Relaxed structures from a DFT study of the reaction Cl* + SiMe3* → SiMe3Cl (ligand's removal by a reducing agent's fragment; following SiMe3Cl → SiMe3* + Cl*; the grafted Si is bonded to three W of the surface) on bare W(110)

They can include metastable forms and reference structures, such as a clean host or a free molecule. Learned potentials proposed many of the starting structures, and made any amorphous part.

A slab (C3ClH9SiW64), relaxed in r2SCAN+rVV10 with the first 32 atoms held:
78
Lattice="10.9511 0 0 -3.6504 10.3248 0 0 0 25" pbc="T T F"
W 0.913 1.291 6
W 3.65 1.291 6
W 6.388 1.291 6
W 9.126 1.291 6
W 0 3.872 6
W 2.738 3.872 6
W 5.475 3.872 6
W 8.213 3.872 6
W -0.913 6.453 6
W 1.825 6.453 6
W 4.563 6.453 6
W 7.301 6.453 6
W -1.825 9.034 6
W 0.913 9.034 6
W 3.65 9.034 6
W 6.388 9.034 6
W 0 0 8.235
W 2.738 0 8.235
W 5.476 0 8.235
W 8.213 0 8.235
W -0.913 2.581 8.235
W 1.825 2.581 8.235
W 4.563 2.581 8.235
W 7.301 2.581 8.235
W -1.825 5.162 8.235
W 0.913 5.162 8.235
W 3.65 5.162 8.235
W 6.388 5.162 8.235
W -2.738 7.744 8.235
W 0 7.744 8.235
W 2.738 7.744 8.235
W 5.475 7.744 8.235
W 0.902 1.289 10.461
W 3.656 1.29 10.486
W 6.393 1.287 10.486
W 9.119 1.301 10.48
W 0.007 3.867 10.481
W 2.738 3.872 10.485
W 5.478 3.868 10.486
W 8.213 3.869 10.471
W 1.832 6.449 10.481
W -0.91 6.451 10.482
W 4.561 6.464 10.461
W 7.301 6.455 10.476
W -1.827 9.034 10.476
W 0.915 9.036 10.471
W 3.639 9.038 10.48
W 6.384 9.037 10.473
W 10.946 0.008 12.629
W -0.887 2.592 12.629
W 4.596 2.558 12.616
W -1.824 5.17 12.635
W 0.867 5.195 12.643
W 6.4 5.192 12.605
W -0.007 7.74 12.636
W 2.737 7.716 12.629
W 5.466 7.745 12.63
W 8.205 7.749 12.645
W -0.936 10.303 12.604
W 4.572 10.318 12.646
W 1.8 2.575 12.671
W 7.308 2.608 12.748
W 3.649 5.19 12.671
W 1.802 10.31 12.748
Cl 3.321 3.462 14.565
H 7.183 3.543 14.646
H 0.878 10.121 14.645
Si 7.039 0.831 14.832
C 5.325 0.16 15.359
C 7.098 2.672 15.359
H 9.248 0.355 15.927
H 4.807 0.941 15.92
H 6.187 2.9 15.915
H 4.576 9.235 15.927
H 7.976 2.802 15.996
H 1.844 9.611 15.991
C 4.576 10.318 16.051
H 7.891 0.231 17.067

A slab (C3ClH9SiW64), relaxed in r2SCAN+rVV10 with the first 32 atoms held:
78
Lattice="10.9511 0 0 -3.6504 10.3248 0 0 0 25" pbc="T T F"
W 0.913 1.291 6
W 3.65 1.291 6
W 6.388 1.291 6
W 9.126 1.291 6
W 0 3.872 6
W 2.738 3.872 6
W 5.475 3.872 6
W 8.213 3.872 6
W -0.913 6.453 6
W 1.825 6.453 6
W 4.563 6.453 6
W 7.301 6.453 6
W -1.825 9.034 6
W 0.913 9.034 6
W 3.65 9.034 6
W 6.388 9.034 6
W 0 0 8.235
W 2.738 0 8.235
W 5.476 0 8.235
W 8.213 0 8.235
W -0.913 2.581 8.235
W 1.825 2.581 8.235
W 4.563 2.581 8.235
W 7.301 2.581 8.235
W -1.825 5.162 8.235
W 0.913 5.162 8.235
W 3.65 5.162 8.235
W 6.388 5.162 8.235
W -2.738 7.744 8.235
W 0 7.744 8.235
W 2.738 7.744 8.235
W 5.475 7.744 8.235
W 0.914 1.292 10.475
W 3.657 1.284 10.484
W 6.386 1.292 10.482
W 9.122 1.297 10.476
W -0.002 3.873 10.476
W 2.741 3.87 10.475
W 5.47 3.868 10.491
W 8.22 3.877 10.465
W 1.835 6.447 10.481
W 4.57 6.445 10.484
W -0.911 6.454 10.47
W 7.298 6.462 10.481
W -1.822 9.034 10.479
W 0.913 9.023 10.461
W 3.651 9.027 10.48
W 6.389 9.034 10.473
W 0.01 0.005 12.632
W 1.823 2.568 12.63
W 10.027 2.575 12.641
W 0.894 5.158 12.613
W 6.403 5.171 12.645
W 9.119 5.159 12.631
W -2.711 7.737 12.632
W 0.006 7.745 12.637
W 2.721 7.771 12.607
W -0.921 10.319 12.629
W 4.608 10.314 12.604
W 4.509 2.597 12.652
W 7.326 2.583 12.667
W 3.647 5.148 12.748
W 5.49 7.755 12.744
W 1.84 10.303 12.672
Cl 5.811 1.7 14.57
H 2.704 4.981 14.645
H 5.364 8.707 14.642
Si 5.215 6.004 14.838
C 3.505 5.321 15.362
C 5.253 7.846 15.361
H 6.463 4.11 15.939
H 2.991 6.089 15.943
H 4.327 8.081 15.887
H 3.679 4.433 15.973
H 7.418 5.598 15.953
H 6.113 7.98 16.021
C 6.412 5.192 16.062
H 6.053 5.41 17.074

A slab (C3ClH9SiW64), relaxed in r2SCAN+rVV10 with the first 32 atoms held:
78
Lattice="10.9511 0 0 -3.6504 10.3248 0 0 0 25" pbc="T T F"
W 0.913 1.291 6
W 3.65 1.291 6
W 6.388 1.291 6
W 9.126 1.291 6
W 0 3.872 6
W 2.738 3.872 6
W 5.475 3.872 6
W 8.213 3.872 6
W -0.913 6.453 6
W 1.825 6.453 6
W 4.563 6.453 6
W 7.301 6.453 6
W -1.825 9.034 6
W 0.913 9.034 6
W 3.65 9.034 6
W 6.388 9.034 6
W 0 0 8.235
W 2.738 0 8.235
W 5.476 0 8.235
W 8.213 0 8.235
W -0.913 2.581 8.235
W 1.825 2.581 8.235
W 4.563 2.581 8.235
W 7.301 2.581 8.235
W -1.825 5.162 8.235
W 0.913 5.162 8.235
W 3.65 5.162 8.235
W 6.388 5.162 8.235
W -2.738 7.744 8.235
W 0 7.744 8.235
W 2.738 7.744 8.235
W 5.475 7.744 8.235
W 0.914 1.279 10.46
W 3.65 1.282 10.482
W 6.38 1.297 10.489
W 9.118 1.294 10.483
W 0.009 3.87 10.487
W 2.741 3.869 10.49
W 5.483 3.876 10.482
W 8.214 3.874 10.47
W 1.83 6.445 10.487
W -0.912 6.452 10.478
W 4.574 6.455 10.46
W 7.3 6.456 10.475
W -1.828 9.034 10.475
W 0.911 9.033 10.47
W 3.644 9.041 10.483
W 6.389 9.033 10.471
W 0.008 0.008 12.635
W 2.728 0.016 12.628
W -0.902 2.582 12.603
W -1.823 5.162 12.63
W 6.37 5.166 12.629
W 0.001 7.742 12.63
W 2.74 7.733 12.604
W 5.471 7.734 12.635
W 8.209 7.746 12.636
W 4.597 10.301 12.612
W 1.846 2.551 12.671
W 4.605 2.552 12.664
W 7.321 2.596 12.75
W 0.853 5.205 12.669
W 3.686 5.153 12.67
W 1.818 10.301 12.75
H 8.279 2.783 14.633
Cl 2.163 4.28 14.554
H 1.967 9.336 14.632
Si 5.786 1.716 14.852
C 7.511 2.38 15.354
C 2.084 10.195 15.355
H 8.055 1.588 15.873
H 3.009 9.947 15.879
H 3.618 2.163 16.034
H 7.347 3.231 16.019
H 4.642 3.613 16.033
H 1.224 10.063 16.015
C 4.642 2.527 16.125
H 5.016 2.263 17.121

A slab (C3ClH9SiW64), relaxed in r2SCAN+rVV10 with the first 32 atoms held:
78
Lattice="10.9511 0 0 -3.6504 10.3248 0 0 0 25" pbc="T T F"
W 0.913 1.291 6
W 3.65 1.291 6
W 6.388 1.291 6
W 9.126 1.291 6
W 0 3.872 6
W 2.738 3.872 6
W 5.476 3.872 6
W 8.213 3.872 6
W -0.913 6.453 6
W 1.825 6.453 6
W 4.563 6.453 6
W 7.301 6.453 6
W -1.825 9.034 6
W 0.913 9.034 6
W 3.65 9.034 6
W 6.388 9.034 6
W 0 0 8.235
W 2.738 0 8.235
W 5.476 0 8.235
W 8.213 0 8.235
W -0.913 2.581 8.235
W 1.825 2.581 8.235
W 4.563 2.581 8.235
W 7.301 2.581 8.235
W -1.825 5.162 8.235
W 0.913 5.162 8.235
W 3.65 5.162 8.235
W 6.388 5.162 8.235
W -2.738 7.744 8.235
W 0 7.744 8.235
W 2.738 7.744 8.235
W 5.476 7.744 8.235
W 0.913 1.289 10.468
W 3.652 1.287 10.474
W 6.385 1.295 10.49
W 9.125 1.291 10.473
W 0 3.868 10.469
W 2.741 3.867 10.47
W 5.475 3.874 10.495
W 8.208 3.876 10.492
W -0.914 6.453 10.479
W 1.82 6.459 10.477
W 4.568 6.452 10.472
W 7.297 6.463 10.469
W -1.822 9.027 10.483
W 0.906 9.036 10.489
W 3.644 9.04 10.476
W 6.387 9.036 10.468
W 0.001 0.001 12.63
W 2.722 0.011 12.646
W 8.227 0 12.622
W -0.91 2.587 12.639
W 1.84 2.584 12.635
W 0.916 5.144 12.615
W -1.818 5.164 12.625
W 3.6 5.2 12.639
W 2.761 7.737 12.613
W 5.471 7.735 12.639
W 8.191 7.741 12.626
W 4.522 2.611 12.662
W 7.362 2.553 12.655
W 6.372 5.193 12.679
W -0.019 7.734 12.744
W 1.835 10.321 12.728
H 6.394 0.258 14.634
Cl 6.052 3.457 14.571
H 0.159 6.794 14.638
Si 0.258 9.501 14.829
C 0.227 7.662 15.356
C 1.952 10.219 15.352
H 2.676 1.082 15.905
H 1.143 7.44 15.908
H 2.49 9.47 15.935
H -1.964 9.94 15.915
C 2.7 0 16.037
H 5.399 0.777 15.962
H -0.647 7.516 15.994
H -0.61 10.103 17.054
